Computed properties of Al2NO (R-3m)

Al2NO was derived from Sc2NO (R-3m; itself a constructed crystal) by replacing Sc by Al.

Method
We optimised the atoms and lattice with plane-wave PBEsol in VASP, keeping the symmetry.

Computing times, on virtual CPUs of a shared Intel Xeon server
Method | k-points | One run
PBEsol (VASP) | 14×14×14 | 29 s on 2 CPUs
r2SCAN (VASP) | 14×14×14 | 35 s on 4 CPUs
One run is the wall time to compute the 4-atom cell from scratch, at fixed geometry with those k-points, plus any analysis of its bands, orbitals and charges, which differs between methods.

A machine-learned potential finds that this structure, once disturbed, distorts and gains at least 471 meV per atom. The Fermi velocity is from interpolated bands, which at times puts it 10 to 20% too low. The density of states is a broadened average over interpolated bands, and can be 20% or more from the value at the Fermi level itself.

Properties
Property | PBEsol
Formation energy (eV/atom) | −1.246
Volume per atom (Å³) | 9.54
Density of states at E_F (states/eV per atom) | 0.28
Mean Fermi velocity (10⁵ m/s) | 6.1

It has no band gap in PBEsol. RPA@r2SCAN in the program VASP has no result, as it didn't converge within the allowed steps. The machine-learned potential SevenNet-l3i5 has no result, as it relaxes the crystal to another structure.

Structure
The crystal is trigonal (R-3m). Its primitive cell in POSCAR format:
Al2NO
1.0
-2.9923 0 0
1.4962 -2.5914 0
1.4962 0.8638 4.9222
N O Al
1 1 2
Direct
0 0.5 0.5
0 0 0
0.493 0.2465 0.7395
0.507 0.7535 0.2605